Relaxed structures: F-43m InP(100) on Pnma LaAsTe(101)

6 cells of InP(100) on 2 of LaAsTe(101), with [011] along [010]; the film is strained by +4.3% and +0.5% in the plane and −2.9% along its normal. The learned potential PET-MAD placed the film on the substrate, for up to three pairs of terminations. DFT then relaxed up to 6 Å on each side of the interface, with the rest of the substrate held and the rest of the film rigid, and the same atoms of each slab alone.

The interface (32 As, 48 In, 32 La, 48 P and 32 Te atoms), relaxed in r2SCAN+rVV10:
192
Lattice="-8.3667 0 0 -4.1834 -13.0274 0 0 0 60.48" pbc="T T F"
Te -9.426 -11.731 6.615
Te -5.242 -11.731 6.615
La -7.335 -9.368 7.14
La -3.152 -9.368 7.14
Te -7.312 -6.29 7.855
Te -3.128 -6.29 7.855
As -5.241 -2.706 8.677
As -1.058 -2.706 8.677
La -7.327 -0.194 8.716
La -3.143 -0.194 8.716
As -9.431 -8.588 9.242
As -5.248 -8.588 9.242
As -11.512 -10.084 9.926
As -7.329 -10.084 9.926
La -9.408 -5.398 10.154
La -5.225 -5.398 10.154
As -7.33 -2.834 10.204
As -3.146 -2.834 10.204
Te -9.415 -12.522 11.082
Te -5.231 -12.522 11.082
La -9.413 -9.336 12.215
La -5.229 -9.336 12.215
Te -7.321 -6.86 12.272
Te -3.138 -6.86 12.272
Te -9.413 -3.492 13.006
Te -5.229 -3.492 13.006
La -7.321 -1.016 13.063
La -3.138 -1.016 13.063
Te -11.504 -10.89 14.166
Te -7.321 -10.89 14.166
As -9.413 -7.465 14.982
As -5.229 -7.465 14.982
La -7.321 -4.961 15.021
La -3.138 -4.961 15.021
As -5.229 -0.316 15.467
As -1.046 -0.316 15.467
As -7.321 -1.797 16.093
As -3.138 -1.797 16.093
La -9.413 -10.179 16.538
La -5.229 -10.179 16.538
As -7.321 -7.676 16.577
As -3.138 -7.676 16.577
Te -9.413 -4.25 17.394
Te -5.229 -4.25 17.394
La -5.229 -1.097 18.496
La -1.046 -1.097 18.496
Te -11.504 -11.648 18.554
Te -7.321 -11.648 18.554
Te -9.413 -8.281 19.287
Te -5.229 -8.281 19.287
La -7.321 -5.804 19.344
La -3.138 -5.804 19.344
Te -7.321 -2.651 20.447
Te -3.138 -2.651 20.447
As -9.413 -12.253 21.263
As -5.229 -12.253 21.263
La -7.321 -9.75 21.302
La -3.138 -9.75 21.302
As -9.413 -5.104 21.748
As -5.229 -5.104 21.748
As -7.321 -6.586 22.374
As -3.138 -6.586 22.374
La -5.229 -1.94 22.819
La -1.046 -1.94 22.819
As -11.504 -12.464 22.858
As -7.321 -12.464 22.858
Te -9.413 -9.039 23.675
Te -5.229 -9.039 23.675
La -9.413 -5.885 24.777
La -5.229 -5.885 24.777
Te -7.321 -3.409 24.835
Te -3.138 -3.409 24.835
La -11.504 -10.593 25.625
La -7.321 -10.593 25.625
Te -5.229 -0.042 25.568
Te -1.046 -0.042 25.568
Te -7.321 -7.446 26.628
Te -3.138 -7.438 26.656
As -9.42 -3.986 27.55
As -5.222 -3.986 27.55
La -7.32 -1.474 27.684
La -3.137 -1.458 27.706
As -9.41 -9.963 28.017
As -5.231 -9.964 28.018
As -11.503 -11.406 28.641
As -7.32 -11.431 28.675
La -9.376 -6.717 28.938
La -5.266 -6.718 28.937
As -7.319 -4.175 29.157
As -3.137 -4.161 29.151
Te -5.246 -0.726 30.18
Te -1.023 -0.725 30.177
Te -3.138 -8.245 30.659
Te -7.322 -8.204 30.793
La -9.385 -10.624 30.98
La -5.253 -10.623 30.981
In -3.132 -0.7 32.174
P -7.312 -11.268 33.231
In -7.305 -4.273 33.241
P -11.494 -10.983 33.42
In -3.126 -8.5 33.523
P -7.308 -1.891 33.476
P -3.126 -2.74 33.565
P -7.303 -6.627 33.715
P -3.121 -6.105 33.78
In -9.325 -11.011 34.969
In -5.296 -11.012 34.968
In -5.178 -2.182 34.984
In -1.072 -2.183 34.983
In -9.386 -6.441 35.22
In -5.223 -6.439 35.222
P -9.382 -8.783 36.406
P -5.231 -8.783 36.406
P -5.208 -0.053 36.456
P -1.04 -0.054 36.455
P -9.386 -4.271 36.55
P -5.227 -4.27 36.552
In -7.307 -8.716 37.939
In -3.123 -8.716 37.939
In -7.307 -4.374 37.939
In -3.123 -4.374 37.939
In -7.307 -0.032 37.939
In -3.123 -0.032 37.939
P -11.49 -10.888 39.333
P -7.307 -10.888 39.333
P -7.307 -6.545 39.333
P -3.123 -6.545 39.333
P -7.307 -2.203 39.333
P -3.123 -2.203 39.333
In -9.398 -10.888 40.796
In -5.215 -10.888 40.796
In -9.398 -6.545 40.796
In -5.215 -6.545 40.796
In -5.215 -2.203 40.796
In -1.032 -2.203 40.796
P -9.399 -8.717 42.191
P -5.215 -8.717 42.191
P -9.399 -4.374 42.191
P -5.215 -4.374 42.191
P -5.215 -0.032 42.191
P -1.032 -0.032 42.191
In -7.307 -8.716 43.654
In -3.123 -8.716 43.654
In -7.307 -4.374 43.654
In -3.123 -4.374 43.654
In -7.307 -0.032 43.654
In -3.123 -0.032 43.654
P -11.49 -10.888 45.048
P -7.307 -10.888 45.048
P -7.307 -6.545 45.048
P -3.123 -6.545 45.048
P -7.307 -2.203 45.048
P -3.123 -2.203 45.048
In -9.398 -10.888 46.511
In -5.215 -10.888 46.511
In -9.398 -6.545 46.511
In -5.215 -6.545 46.511
In -5.215 -2.203 46.511
In -1.032 -2.203 46.511
P -9.399 -8.717 47.906
P -5.215 -8.717 47.906
P -9.399 -4.374 47.906
P -5.215 -4.374 47.906
P -5.215 -0.032 47.906
P -1.032 -0.032 47.906
In -7.307 -8.716 49.369
In -3.123 -8.716 49.369
In -7.307 -4.374 49.369
In -3.123 -4.374 49.369
In -7.307 -0.032 49.369
In -3.123 -0.032 49.369
P -11.488 -10.895 50.752
P -7.302 -10.881 50.752
P -7.304 -6.553 50.752
P -3.119 -6.538 50.752
P -7.302 -2.196 50.752
P -3.121 -2.21 50.752
In -9.394 -10.886 52.233
In -5.211 -10.884 52.232
In -9.394 -6.542 52.232
In -5.211 -6.544 52.233
In -5.211 -2.199 52.232
In -1.028 -2.201 52.233
P -9.676 -8.711 53.713
P -4.913 -8.713 53.718
P -9.097 -4.371 53.718
P -5.492 -4.369 53.713
P -4.913 -0.028 53.718
P -1.309 -0.026 53.713
In -7.293 -8.721 53.919
In -3.11 -4.378 53.919
In -7.293 -0.036 53.919

The strained slab of F-43m InP(100) alone (48 In and 48 P atoms), relaxed in r2SCAN+rVV10:
96
Lattice="-8.3667 0 0 -4.1834 -13.0274 0 0 0 33.6" pbc="T T F"
In -3.122 -8.758 6.478
In -7.305 -4.415 6.476
In -3.122 -0.072 6.476
P -11.489 -11.148 6.648
P -7.306 -10.71 6.647
P -7.305 -6.805 6.646
P -3.122 -6.368 6.648
P -3.122 -2.463 6.646
P -7.305 -2.025 6.647
In -9.397 -10.93 8.204
In -5.214 -10.93 8.203
In -9.396 -6.587 8.203
In -5.214 -6.587 8.203
In -5.213 -2.245 8.203
In -1.031 -2.245 8.203
P -9.396 -8.758 9.621
P -5.214 -8.759 9.621
P -9.397 -4.416 9.621
P -5.213 -4.416 9.621
P -5.214 -0.074 9.621
P -1.029 -0.074 9.621
In -7.305 -8.759 11.087
In -3.122 -8.759 11.087
In -7.305 -4.416 11.087
In -3.122 -4.416 11.087
In -7.305 -0.074 11.087
In -3.122 -0.074 11.087
P -11.488 -10.93 12.481
P -7.305 -10.93 12.481
P -7.305 -6.588 12.481
P -3.122 -6.588 12.481
P -7.305 -2.245 12.481
P -3.122 -2.245 12.481
In -9.397 -10.93 13.944
In -5.213 -10.93 13.944
In -9.396 -6.588 13.944
In -5.213 -6.588 13.944
In -5.213 -2.245 13.944
In -1.03 -2.245 13.944
P -9.397 -8.759 15.338
P -5.213 -8.759 15.338
P -9.397 -4.417 15.338
P -5.213 -4.417 15.338
P -5.213 -0.074 15.338
P -1.03 -0.074 15.338
In -7.305 -8.759 16.802
In -3.122 -8.759 16.802
In -7.305 -4.416 16.802
In -3.122 -4.416 16.802
In -7.305 -0.074 16.802
In -3.122 -0.074 16.802
P -11.488 -10.93 18.196
P -7.305 -10.93 18.196
P -7.305 -6.588 18.196
P -3.122 -6.588 18.196
P -7.305 -2.245 18.196
P -3.122 -2.245 18.196
In -9.397 -10.93 19.659
In -5.213 -10.93 19.659
In -9.396 -6.588 19.659
In -5.213 -6.588 19.659
In -5.213 -2.245 19.659
In -1.03 -2.245 19.659
P -9.397 -8.759 21.053
P -5.213 -8.759 21.053
P -9.397 -4.417 21.053
P -5.213 -4.417 21.053
P -5.213 -0.074 21.053
P -1.03 -0.074 21.053
In -7.305 -8.759 22.517
In -3.122 -8.759 22.517
In -7.305 -4.416 22.517
In -3.122 -4.416 22.517
In -7.305 -0.074 22.517
In -3.122 -0.074 22.517
P -11.486 -10.937 23.9
P -7.3 -10.923 23.9
P -7.302 -6.595 23.9
P -3.117 -6.58 23.9
P -3.119 -2.252 23.9
P -7.3 -2.238 23.9
In -9.392 -10.928 25.381
In -5.209 -10.926 25.38
In -9.392 -6.584 25.38
In -5.209 -6.586 25.381
In -5.209 -2.241 25.38
In -1.026 -2.244 25.381
P -9.674 -8.754 26.86
P -4.911 -8.755 26.866
P -9.095 -4.413 26.866
P -5.49 -4.411 26.86
P -4.911 -0.07 26.866
P -1.307 -0.069 26.86
In -7.291 -8.763 27.067
In -3.108 -4.42 27.067
In -7.291 -0.078 27.067

The interface (32 As, 48 In, 32 La, 48 P and 32 Te atoms), relaxed in r2SCAN+rVV10:
192
Lattice="-8.3667 0 0 -4.1834 -13.0274 0 0 0 64" pbc="T T F"
Te -9.426 -11.731 7.495
Te -5.242 -11.731 7.495
La -7.335 -9.368 8.02
La -3.152 -9.368 8.02
Te -7.312 -6.29 8.735
Te -3.128 -6.29 8.735
As -5.241 -2.706 9.556
As -1.058 -2.706 9.556
La -7.327 -0.194 9.595
La -3.143 -0.194 9.595
As -9.431 -8.588 10.122
As -5.248 -8.588 10.122
As -11.512 -10.084 10.806
As -7.329 -10.084 10.806
La -9.408 -5.398 11.034
La -5.225 -5.398 11.034
As -7.33 -2.834 11.085
As -3.146 -2.834 11.085
Te -9.415 -12.522 11.962
Te -5.231 -12.522 11.962
La -9.413 -9.336 13.095
La -5.229 -9.336 13.095
Te -7.321 -6.86 13.152
Te -3.138 -6.86 13.152
Te -9.413 -3.492 13.886
Te -5.229 -3.492 13.886
La -7.321 -1.016 13.943
La -3.138 -1.016 13.943
Te -11.504 -10.89 15.046
Te -7.321 -10.89 15.046
As -9.413 -7.465 15.862
As -5.229 -7.465 15.862
La -7.321 -4.961 15.901
La -3.138 -4.961 15.901
As -5.229 -0.316 16.347
As -1.046 -0.316 16.347
As -7.321 -1.797 16.973
As -3.138 -1.797 16.973
La -9.413 -10.179 17.418
La -5.229 -10.179 17.418
As -7.321 -7.676 17.457
As -3.138 -7.676 17.457
Te -9.413 -4.25 18.274
Te -5.229 -4.25 18.274
Te -11.504 -11.648 19.433
Te -7.321 -11.648 19.433
La -5.229 -1.097 19.376
La -1.046 -1.097 19.376
Te -9.413 -8.281 20.167
Te -5.229 -8.281 20.167
La -7.321 -5.804 20.224
La -3.138 -5.804 20.224
Te -7.321 -2.651 21.327
Te -3.138 -2.651 21.327
As -9.413 -12.253 22.143
As -5.229 -12.253 22.143
La -7.321 -9.75 22.182
La -3.138 -9.75 22.182
As -9.413 -5.104 22.628
As -5.229 -5.104 22.628
As -7.321 -6.586 23.253
As -3.138 -6.586 23.253
As -11.504 -12.464 23.738
As -7.321 -12.464 23.738
La -5.229 -1.94 23.699
La -1.046 -1.94 23.699
Te -9.413 -9.039 24.555
Te -5.229 -9.039 24.555
La -9.413 -5.885 25.657
La -5.229 -5.885 25.657
Te -7.321 -3.409 25.715
Te -3.138 -3.409 25.715
Te -5.229 -0.042 26.448
Te -1.046 -0.042 26.448
La -11.504 -10.593 26.505
La -7.321 -10.593 26.505
Te -7.363 -7.391 27.575
Te -3.157 -7.434 27.602
As -9.481 -4.079 28.462
As -5.203 -4.092 28.469
La -7.338 -1.56 28.451
La -3.143 -1.496 28.514
As -9.355 -9.922 28.899
As -5.307 -9.902 28.926
As -7.254 -11.366 29.46
As -11.162 -11.583 29.651
La -5.293 -6.76 29.901
La -9.42 -6.705 29.909
As -3.171 -4.252 30.063
As -7.34 -4.198 30.11
Te -5.342 -0.578 30.742
Te -1.015 -0.903 30.774
La -5.204 -11.002 31.704
Te -3.156 -8.443 31.695
La -9.091 -10.607 31.84
Te -7.326 -7.803 32.715
P -7.306 -2.915 32.985
P -7.324 -12.164 33.419
P -3.152 -6.692 33.464
In -9.832 -12.149 34.567
In -5.185 -7.502 34.773
In -8.926 -3.2 34.804
In -9.532 -7.515 34.851
In -5.755 -3.246 34.873
In -5.591 -11.927 35.118
P -9.422 -9.77 36.065
P -5.218 -9.651 36.213
P -5.282 -5.375 36.229
P -9.408 -5.319 36.207
P -5.232 -1.095 36.199
P -1.068 -1.108 36.276
In -11.44 -9.674 37.642
In -7.396 -9.676 37.628
In -7.352 -5.351 37.727
In -3.157 -5.34 37.679
In -7.302 -1.013 37.693
In -3.188 -1.024 37.696
P -11.521 -11.863 39.076
P -7.338 -11.863 39.076
P -7.338 -7.521 39.076
P -3.154 -7.521 39.076
P -7.338 -3.178 39.076
P -3.154 -3.178 39.076
In -9.429 -11.863 40.539
In -5.246 -11.863 40.539
In -9.429 -7.52 40.539
In -5.246 -7.52 40.539
In -5.246 -3.178 40.539
In -1.063 -3.178 40.539
P -9.429 -9.692 41.934
P -5.246 -9.692 41.934
P -9.429 -5.349 41.934
P -5.246 -5.349 41.934
P -5.246 -1.007 41.934
P -1.063 -1.007 41.934
In -7.338 -9.692 43.397
In -3.154 -9.692 43.397
In -7.338 -5.349 43.397
In -3.154 -5.349 43.397
In -7.338 -1.007 43.397
In -3.154 -1.007 43.397
P -11.521 -11.863 44.791
P -7.338 -11.863 44.791
P -7.338 -7.521 44.791
P -3.154 -7.521 44.791
P -7.338 -3.178 44.791
P -3.154 -3.178 44.791
In -9.429 -11.863 46.254
In -5.246 -11.863 46.254
In -9.429 -7.52 46.254
In -5.246 -7.52 46.254
In -5.246 -3.178 46.254
In -1.063 -3.178 46.254
P -9.429 -9.692 47.649
P -5.246 -9.692 47.649
P -9.429 -5.349 47.649
P -5.246 -5.349 47.649
P -5.246 -1.007 47.649
P -1.063 -1.007 47.649
In -7.338 -9.692 49.112
In -3.154 -9.692 49.112
In -7.338 -5.349 49.112
In -3.154 -5.349 49.112
In -7.338 -1.007 49.112
In -3.154 -1.007 49.112
P -11.521 -11.863 50.506
P -7.338 -11.863 50.506
P -7.338 -7.521 50.506
P -3.154 -7.521 50.506
P -7.338 -3.178 50.506
P -3.154 -3.178 50.506
In -9.401 -11.859 51.962
In -5.275 -11.858 51.966
In -9.459 -7.516 51.966
In -5.218 -7.517 51.962
In -5.275 -3.173 51.966
In -1.035 -3.174 51.962
P -9.431 -9.69 53.388
P -5.247 -9.686 53.392
P -9.431 -5.343 53.392
P -5.247 -5.347 53.388
P -5.248 -1.001 53.392
P -1.064 -1.005 53.388
In -11.52 -10.222 54.758
In -7.34 -9.155 54.763
In -7.337 -5.88 54.758
In -3.156 -4.812 54.763
In -3.153 -1.537 54.758
In -7.34 -0.47 54.763
P -11.536 -11.855 56.559
P -7.353 -7.513 56.559
P -3.17 -3.17 56.559

The strained slab of F-43m InP(100) alone (48 In and 48 P atoms), relaxed in r2SCAN+rVV10:
96
Lattice="-8.3667 0 0 -4.1834 -13.0274 0 0 0 38.4" pbc="T T F"
P -3.213 -7.692 7.449
P -7.397 -12.108 7.462
P -7.397 -3.402 7.457
In -9.003 -11.764 9.243
In -5.79 -11.767 9.243
In -9.975 -7.421 9.243
In -4.817 -7.419 9.242
In -9.003 -3.08 9.242
In -5.791 -3.082 9.242
P -9.469 -9.61 10.584
P -5.322 -9.61 10.581
P -9.504 -5.268 10.585
P -5.287 -5.268 10.588
P -5.324 -0.926 10.583
P -1.101 -0.926 10.586
In -3.213 -9.665 12.055
In -7.394 -9.631 12.082
In -7.396 -5.322 12.056
In -3.211 -5.289 12.083
In -3.213 -0.981 12.053
In -7.394 -0.947 12.084
P -11.577 -11.818 13.466
P -7.393 -11.818 13.466
P -7.393 -7.476 13.466
P -3.21 -7.476 13.466
P -7.393 -3.133 13.466
P -3.21 -3.133 13.466
In -9.485 -11.818 14.93
In -5.302 -11.818 14.93
In -9.485 -7.475 14.93
In -5.302 -7.475 14.93
In -5.302 -3.133 14.93
In -1.118 -3.133 14.93
P -9.485 -9.647 16.324
P -5.302 -9.647 16.324
P -9.485 -5.304 16.324
P -5.302 -5.304 16.324
P -5.302 -0.962 16.324
P -1.118 -0.962 16.324
In -7.393 -9.646 17.787
In -3.21 -9.646 17.787
In -7.393 -5.304 17.787
In -3.21 -5.304 17.787
In -7.393 -0.962 17.787
In -3.21 -0.962 17.787
P -11.577 -11.818 19.181
P -7.393 -11.818 19.181
P -7.393 -7.476 19.181
P -3.21 -7.476 19.181
P -7.393 -3.133 19.181
P -3.21 -3.133 19.181
In -9.485 -11.818 20.645
In -5.302 -11.818 20.645
In -9.485 -7.475 20.645
In -5.302 -7.475 20.645
In -5.302 -3.133 20.645
In -1.118 -3.133 20.645
P -9.485 -9.647 22.039
P -5.302 -9.647 22.039
P -9.485 -5.304 22.039
P -5.302 -5.304 22.039
P -5.302 -0.962 22.039
P -1.118 -0.962 22.039
In -7.393 -9.646 23.502
In -3.21 -9.646 23.502
In -7.393 -5.304 23.502
In -3.21 -5.304 23.502
In -7.393 -0.962 23.502
In -3.21 -0.962 23.502
P -11.577 -11.818 24.896
P -7.393 -11.818 24.896
P -7.393 -7.476 24.896
P -3.21 -7.476 24.896
P -7.393 -3.133 24.896
P -3.21 -3.133 24.896
In -9.457 -11.814 26.352
In -5.331 -11.813 26.356
In -9.514 -7.471 26.356
In -5.274 -7.472 26.352
In -5.331 -3.128 26.356
In -1.09 -3.129 26.352
P -9.486 -9.644 27.778
P -5.303 -9.64 27.782
P -9.487 -5.298 27.782
P -5.303 -5.302 27.778
P -5.303 -0.956 27.782
P -1.12 -0.96 27.778
In -11.576 -10.177 29.148
In -7.392 -5.835 29.148
In -3.209 -1.492 29.148
In -7.395 -9.109 29.153
In -3.212 -4.767 29.153
In -7.395 -0.425 29.153
P -11.592 -11.81 30.949
P -7.409 -7.468 30.949
P -3.225 -3.125 30.949
